Relaxed surfaces of Zr2Ni (I4/mcm)

Miller indices refer to the conventional cell with roughly a = 6.5 Å, c = 5.2 Å. A slab's termination, or an adsorbate's site, needn't be the most stable one. Unless it was free, the lattice is the bulk crystal's, which may come from another functional.

A (211) slab (10 Ni and 20 Zr atoms), relaxed in r2SCAN:
30
Lattice="5.2748 0 0 1.3618 8.219 0 0 0 26.404" pbc="T T F"
Ni 2.019 7.344 7.67
Zr 4.722 3.438 7.908
Zr 1.976 1.393 8.189
Zr 4.669 6.827 8.197
Ni 4.531 1.002 8.663
Zr 1.987 4.7 8.671
Ni 3.295 2.831 10.008
Zr 2.029 7.295 10.204
Zr 4.678 5.183 10.618
Zr 0.651 2.387 10.697
Zr 3.266 0.288 11.051
Ni 2.031 4.731 11.334
Ni 5.994 6.622 12.584
Zr 3.352 2.836 12.771
Zr 0.656 0.71 13.189
Zr 3.372 6.193 13.216
Zr 0.676 4.067 13.633
Ni 3.309 0.282 13.82
Ni 1.997 2.172 15.07
Zr 6.037 6.615 15.353
Zr 3.377 4.516 15.707
Zr 4.625 1.72 15.786
Zr 3.361 7.827 16.2
Ni 0.733 4.072 16.396
Zr 2.041 2.203 17.733
Ni 4.771 5.901 17.741
Zr 4.633 0.077 18.207
Zr 2.052 5.511 18.215
Zr 4.581 3.466 18.496
Ni 3.371 7.778 18.735

A (101) slab (8 Ni and 16 Zr atoms), relaxed in r2SCAN:
24
Lattice="5.2748 0 0 1.3043 5.111 0 0 0 29.9615" pbc="T T F"
Zr 4.807 5.02 7.586
Ni 0.759 0.496 7.94
Zr 2.028 2.944 8.233
Zr 4.585 2.247 9.539
Ni 5.887 4.582 9.837
Zr 1.979 0.198 10.196
Zr 1.98 2.891 11.566
Ni 4.616 3.591 11.936
Zr 4.657 0.851 12.274
Zr 1.987 0.203 13.608
Ni 3.319 2.582 13.964
Zr 5.962 3.284 14.312
Zr 4.645 0.859 15.65
Ni 2.013 1.56 15.997
Zr 3.345 3.939 16.353
Zr 5.95 3.291 17.687
Ni 0.717 0.551 18.025
Zr 3.352 1.251 18.396
Zr 3.353 3.944 19.766
Ni 6.024 4.671 20.124
Zr 0.748 1.896 20.422
Zr 3.304 1.199 21.729
Ni 4.574 3.646 22.021
Zr 1.83 4.233 22.376

A (110) slab (6 Ni and 12 Zr atoms), relaxed in r2SCAN with the first 6 atoms held:
18
Lattice="5.2459 0 0 2.623 4.5764 0 0 0 27.2247" pbc="T T F"
Zr 2.623 0.784 12.076
Zr 2.623 3.793 12.076
Zr 5.246 2.288 13.581
Ni 1.311 0 14.365
Ni 3.934 0 14.365
Zr 2.623 2.288 15.148
Zr 5.246 0.86 7.721
Zr 5.246 3.717 7.721
Zr 2.623 2.288 8.895
Ni 1.311 0 9.809
Ni 3.934 0 9.809
Zr 5.246 2.288 10.594
Zr 5.246 0.788 16.688
Zr 5.246 3.788 16.688
Zr 2.623 2.288 18.101
Ni 1.311 0 18.974
Ni 3.934 0 18.974
Zr 5.246 2.288 19.547

A (100) slab (20 Ni and 40 Zr atoms), relaxed in r2SCAN:
60
Lattice="5.2459 0 0 0 12.944 0 0 0 31.18" pbc="T T F"
Ni 1.312 0 7.739
Ni 3.934 0 7.739
Zr 2.623 2.199 8.677
Zr 0 4.383 8.696
Zr 2.623 8.562 8.693
Zr 0 10.748 8.678
Zr 0 0.985 9.732
Zr 2.623 5.421 9.716
Zr 0 7.528 9.717
Zr 2.623 11.962 9.736
Ni 1.302 3.23 10.635
Ni 3.944 3.23 10.635
Ni 1.321 9.718 10.635
Ni 3.925 9.718 10.635
Zr 0 5.458 11.775
Zr 2.623 7.493 11.772
Zr 2.623 1.05 11.884
Zr 0 11.895 11.884
Zr 0 2.222 12.884
Zr 2.623 4.294 12.864
Zr 0 8.65 12.865
Zr 2.623 10.727 12.886
Ni 1.309 0.004 14.025
Ni 3.936 0.004 14.025
Ni 1.313 6.471 13.977
Ni 3.933 6.471 13.977
Zr 2.623 2.203 15.027
Zr 0 4.326 15.012
Zr 2.623 8.613 15.018
Zr 0 10.746 15.032
Zr 2.623 11.906 16.148
Zr 0 1.095 16.162
Zr 2.623 5.382 16.168
Zr 0 7.505 16.153
Ni 1.31 3.237 17.203
Ni 3.936 3.237 17.203
Ni 1.313 9.704 17.155
Ni 3.932 9.704 17.155
Zr 2.623 1.058 18.315
Zr 0 5.414 18.316
Zr 2.623 7.486 18.296
Zr 0 11.925 18.294
Zr 0 8.658 19.296
Zr 2.623 10.757 19.296
Zr 0 2.215 19.408
Zr 2.623 4.25 19.405
Ni 1.321 6.478 20.545
Ni 3.925 6.478 20.545
Ni 1.302 12.934 20.545
Ni 3.944 12.934 20.545
Zr 2.623 8.723 21.448
Zr 0 10.69 21.444
Zr 2.623 2.18 21.463
Zr 0 4.287 21.464
Zr 0 1.145 22.487
Zr 2.623 5.325 22.484
Zr 0 7.509 22.503
Zr 2.623 11.904 22.502
Ni 1.311 9.708 23.441
Ni 3.935 9.708 23.441

A (310) slab (10 Ni and 20 Zr atoms), relaxed in r2SCAN:
30
Lattice="5.2459 0 0 2.623 10.2331 0 0 0 23.8874" pbc="T T F"
Zr 2.623 6.092 7.596
Zr 2.623 10.102 7.715
Ni 1.187 3.983 7.873
Ni 4.059 3.983 7.873
Zr 5.246 8.491 8.199
Zr 2.623 1.786 8.365
Zr 5.246 5.849 9.506
Zr 5.246 2.538 9.719
Ni 1.325 0.035 9.813
Ni 3.92 0.035 9.813
Zr 2.623 7.742 9.947
Zr 2.623 4.467 10.292
Zr 5.246 8.474 11.46
Zr 2.623 1.812 11.682
Ni 3.927 6.14 11.944
Ni 6.564 6.14 11.944
Zr 5.246 0.235 12.206
Zr 5.246 3.806 12.427
Zr 2.623 7.813 13.595
Zr 2.623 4.538 13.94
Ni 1.298 2.011 14.074
Ni 3.948 2.011 14.074
Zr 5.246 9.742 14.168
Zr 5.246 6.431 14.381
Zr 5.246 0.26 15.523
Zr 5.246 3.789 15.688
Ni 4.059 8.296 16.014
Ni 6.433 8.296 16.014
Zr 2.623 2.178 16.172
Zr 2.623 6.187 16.292

A (312) slab (14 Ni and 28 Zr atoms), relaxed in r2SCAN:
42
Lattice="5.2748 0 0 0.0575 12.9087 0 0 0 25.7866" pbc="T T F"
Zr 3.496 2.86 7.687
Zr 0.796 4.965 7.772
Ni 0.745 2.442 8.192
Ni 3.371 8.927 8.227
Zr 0.738 8.325 8.637
Zr 3.346 6.127 8.713
Zr 1.99 0.267 9.138
Zr 4.668 11.063 9.124
Ni 1.949 10.57 9.53
Ni 4.616 4.018 9.682
Zr 4.555 1.31 10.25
Zr 1.997 3.439 10.261
Zr 0.741 6.247 10.685
Zr 3.38 8.408 10.708
Ni 0.679 12.12 11.202
Ni 3.358 5.663 11.303
Zr 0.704 9.434 11.789
Zr 3.324 11.556 11.79
Zr 1.947 1.322 12.366
Zr 4.652 3.526 12.366
Ni 4.592 0.78 12.905
Ni 2.045 7.279 12.882
Zr 1.985 4.533 13.42
Zr 4.69 6.737 13.421
Zr 3.37 9.412 13.996
Zr 0.715 11.534 13.998
Ni 3.279 2.396 14.483
Ni 0.741 8.848 14.584
Zr 0.621 1.812 15.102
Zr 3.314 12.56 15.079
Zr 4.639 4.62 15.526
Zr 2.082 6.749 15.537
Ni 2.021 4.041 16.104
Ni 4.745 10.398 16.257
Zr 4.646 7.792 16.649
Zr 2.026 9.905 16.662
Zr 3.291 1.932 17.073
Zr 0.682 12.643 17.15
Ni 0.617 5.617 17.594
Ni 3.323 12.041 17.56
Zr 0.566 3.094 18.014
Zr 3.141 5.199 18.099

A (332) slab (16 Ni and 32 Zr atoms), relaxed in r2SCAN:
48
Lattice="9.1029 0 0 0 9.1528 0 0 0 24.2669" pbc="T T F"
Zr 6.353 6.865 7.583
Ni 7.86 4.71 7.664
Zr 3.479 5.45 7.677
Zr 0.388 6.865 7.659
Zr 3.479 8.279 7.677
Ni 7.86 9.019 7.664
Ni 5.589 0.086 8.768
Zr 4.144 2.288 8.838
Zr 7.219 2.288 8.76
Ni 5.589 4.49 8.768
Zr 1.122 0.708 8.92
Zr 1.122 3.869 8.92
Ni 3.394 0.043 10.141
Ni 3.394 4.534 10.141
Zr 7.912 5.364 10.11
Zr 1.87 6.865 10.11
Zr 7.912 8.365 10.11
Zr 4.917 6.865 10.182
Zr 8.704 2.288 11.396
Ni 1.126 0.008 11.485
Zr 5.696 0.798 11.468
Zr 2.688 2.288 11.518
Zr 5.696 3.779 11.468
Ni 1.126 4.568 11.485
Zr 6.415 6.865 12.749
Ni 7.977 4.585 12.782
Zr 3.407 5.374 12.799
Zr 3.407 8.355 12.799
Ni 7.977 9.145 12.782
Zr 0.399 6.865 12.871
Zr 4.186 2.288 14.085
Ni 5.709 4.619 14.126
Ni 5.709 9.11 14.126
Zr 1.191 0.787 14.157
Zr 7.233 2.288 14.156
Zr 1.191 3.789 14.157
Zr 7.981 5.284 15.347
Zr 7.981 8.445 15.347
Zr 4.959 6.865 15.429
Ni 3.514 4.662 15.498
Zr 1.884 6.865 15.507
Ni 3.514 9.067 15.498
Ni 1.243 0.134 16.602
Zr 5.624 0.874 16.59
Zr 8.715 2.288 16.608
Zr 5.624 3.703 16.59
Ni 1.243 4.442 16.602
Zr 2.75 2.288 16.684

A (001) slab (10 Ni and 20 Zr atoms), relaxed in r2SCAN with the first 12 atoms held:
30
Lattice="6.472 0 0 0 6.472 0 0 0 26.8034" pbc="T T F"
Ni 0 0 11.434
Ni 3.236 3.236 11.434
Zr 4.3 1.064 12.746
Zr 1.064 2.172 12.746
Zr 5.408 4.3 12.746
Zr 2.172 5.408 12.746
Ni 0 0 14.057
Ni 3.236 3.236 14.057
Zr 2.172 1.064 15.369
Zr 5.408 2.172 15.369
Zr 1.064 4.3 15.369
Zr 4.3 5.408 15.369
Zr 4.264 1.028 7.617
Zr 1.028 2.208 7.617
Zr 5.444 4.264 7.617
Zr 2.208 5.444 7.617
Ni 0 0 8.801
Ni 3.236 3.236 8.801
Zr 2.185 1.051 10.069
Zr 5.421 2.185 10.069
Zr 1.051 4.287 10.069
Zr 4.287 5.421 10.069
Ni 0 0 16.639
Ni 3.236 3.236 16.639
Zr 4.348 1.112 17.978
Zr 1.112 2.124 17.978
Zr 5.36 4.348 17.978
Zr 2.124 5.36 17.978
Ni 0 0 19.109
Ni 3.236 3.236 19.109

A (112) slab (10 Ni and 20 Zr atoms), relaxed in r2SCAN:
30
Lattice="5.2748 0 0 0 9.1528 0 0 0 25.599" pbc="T T F"
Zr 1.957 2.288 7.662
Ni 0.723 0.095 8.344
Ni 0.723 4.481 8.344
Zr 3.464 5.227 8.287
Zr 3.464 8.502 8.287
Zr 4.551 2.288 9.109
Zr 0.738 6.865 9.63
Zr 1.975 0.771 10.519
Zr 1.975 3.805 10.519
Ni 4.612 4.632 10.548
Ni 4.612 9.097 10.548
Zr 3.281 6.865 11.19
Zr 4.653 2.288 12.076
Ni 3.318 4.606 12.8
Zr 0.681 5.397 12.8
Zr 0.681 8.332 12.8
Ni 3.318 9.123 12.8
Zr 1.984 2.288 13.523
Zr 3.355 6.865 14.409
Zr 4.661 0.771 15.08
Zr 4.661 3.805 15.08
Ni 2.024 4.632 15.051
Ni 2.024 9.097 15.051
Zr 0.624 6.865 15.969
Zr 2.085 2.288 16.49
Ni 0.638 0.095 17.256
Ni 0.638 4.481 17.256
Zr 3.173 5.227 17.312
Zr 3.173 8.502 17.312
Zr 4.679 2.288 17.937

A (321) slab (12 Ni and 24 Zr atoms), relaxed in r2SCAN with the first 15 atoms held:
36
Lattice="5.2748 0 0 -1.2468 12.2643 0 0 0 25.0446" pbc="T T F"
Zr 1.985 2.471 10.629
Ni 3.318 4.875 10.751
Zr 0.737 11.368 10.897
Zr 4.595 0.492 11.455
Ni 2.014 6.986 11.6
Zr 3.347 9.39 11.723
Zr -0.623 6.694 12.328
Ni 0.71 9.097 12.45
Zr 4.65 3.327 12.595
Zr 1.986 4.715 13.153
Ni -0.595 11.209 13.299
Zr 1.985 1.348 13.421
Zr 2.043 10.916 14.026
Ni 4.623 1.056 14.148
Zr 2.042 7.549 14.293
Zr 0.772 2.708 7.732
Zr 3.223 4.137 8.26
Zr 3.28 0.937 8.375
Ni 0.72 10.884 8.374
Ni 0.552 0.611 8.975
Zr 3.361 10.476 8.986
Zr 3.427 7.211 9.366
Zr 0.702 8.554 9.842
Ni 4.623 2.782 9.881
Zr 0.714 5.175 9.972
Zr -0.651 8.901 14.896
Ni 3.352 3.148 15.136
Zr 4.694 5.571 15.055
Zr 0.685 2.874 15.692
Ni 2.064 5.194 15.859
Zr -0.575 11.784 15.864
Zr 3.211 0.909 16.326
Ni 0.736 7.296 16.672
Zr 1.96 9.733 16.737
Zr 3.288 7.023 17.237
Ni -0.687 9.308 17.357

A (111) slab (12 Ni and 24 Zr atoms), relaxed in r2SCAN:
36
Lattice="8.3311 0 0 -3.3033 7.6482 0 0 0 25.3457" pbc="T T F"
Ni -0.89 6.013 7.817
Zr 5.019 4.822 7.959
Zr 6.719 0 8.498
Zr 1.761 5.3 8.489
Zr 3.368 0.548 8.933
Ni 3.239 3.266 9.186
Ni -2.513 7.199 9.2
Zr 0.808 2.202 9.466
Zr 5.783 2.54 10.12
Zr -0.892 5.096 10.1
Zr 4.182 5.441 10.674
Ni 7.529 0.604 10.898
Ni 1.584 4.336 10.891
Zr 1.665 7.122 11.194
Zr 3.328 2.342 11.825
Zr -1.607 7.51 11.821
Zr 0.053 2.714 12.402
Ni 5.874 1.628 12.664
Ni 0.016 5.453 12.682
Zr 5.837 4.368 12.944
Zr 2.562 4.74 13.521
Zr 4.194 7.22 13.525
Zr 0.921 7.608 14.152
Ni -1.639 6.477 14.448
Ni 4.306 2.746 14.454
Zr 1.708 1.64 14.672
Zr 6.782 1.985 15.246
Zr 0.107 4.542 15.226
Zr 5.082 4.88 15.88
Ni -3.232 7.53 16.146
Ni 2.651 3.816 16.16
Zr 2.522 6.533 16.413
Zr -0.829 7.081 16.848
Zr 4.129 1.782 16.856
Zr 0.871 2.26 17.387
Ni 6.78 1.069 17.529
